Relaxed point defects in AlCaGdO4 (I4mm)

Each is one defect in a periodic cell, named by the atoms that it adds and removes. Nearby atoms may have rearranged, and its site needn't be the most stable one. Unless it was free, the lattice is the bulk crystal's, which may come from another functional.

One interstitial H atom (Al8Ca8Gd8HO32, net moment 1 μB), relaxed in r2SCAN with the lattice free:
57
Lattice="-7.3339 -7.3233 0.0011 -9.1768 -1.8223 5.9486 -9.1767 -1.8206 -5.9481" pbc="T T T"
Gd -14.638 -7.353 -4.239
Gd -10.997 -3.722 -4.24
O -12.734 -5.569 -3.946
O -8.945 -1.867 -3.937
H -18.346 -9.11 -2.97
O -10.915 -7.367 -1.965
O -18.282 -7.229 -1.976
O -14.75 -7.238 -1.986
O -14.604 -3.721 -1.986
O -11.07 -3.73 -1.972
O -7.269 -3.724 -1.98
Ca -20.221 -9.167 -1.675
Ca -16.468 -9.122 -1.676
Ca -16.503 -5.477 -1.685
Ca -12.849 -5.481 -1.685
Ca -9.169 -5.513 -1.68
Ca -5.477 -1.842 -1.676
Al -18.345 -7.306 -0.057
Al -14.679 -7.308 -0.068
Al -14.676 -3.652 -0.067
Al -11.01 -3.655 -0.059
Al -7.333 -3.654 -0.055
O -22.014 -9.141 -0.003
O -18.344 -9.142 0.042
O -20.182 -7.313 -0.012
O -12.847 -7.313 -0.036
Al -11.007 -7.322 -0.035
O -16.508 -3.645 -0.037
O -9.172 -3.647 -0.008
O -7.339 -1.819 -0.006
O -16.511 -7.31 0.128
O -18.355 -5.471 0.06
O -14.678 -5.48 0.136
O -10.998 -5.49 0.066
O -7.338 -5.486 0.134
O -12.844 -3.652 0.128
O -5.5 -3.659 0.139
O -3.665 -1.831 0.131
O -9.168 -7.321 0.207
Gd -20.186 -9.119 1.708
Gd -12.836 -5.517 1.708
Gd -16.52 -5.443 1.708
Gd -9.182 -5.415 1.705
Gd -9.168 -1.841 1.707
Gd -5.54 -1.786 1.708
O -14.593 -7.393 2.01
O -18.43 -7.294 1.999
O -11.233 -7.274 2.013
O -10.927 -3.663 2
O -14.763 -3.568 2.01
O -7.441 -3.565 2.003
O -16.598 -9.093 3.983
O -12.912 -5.417 3.968
Ca -14.701 -7.297 4.273
Ca -11.011 -3.625 4.269
Al -16.505 -9.141 5.913
Al -12.844 -5.485 5.893
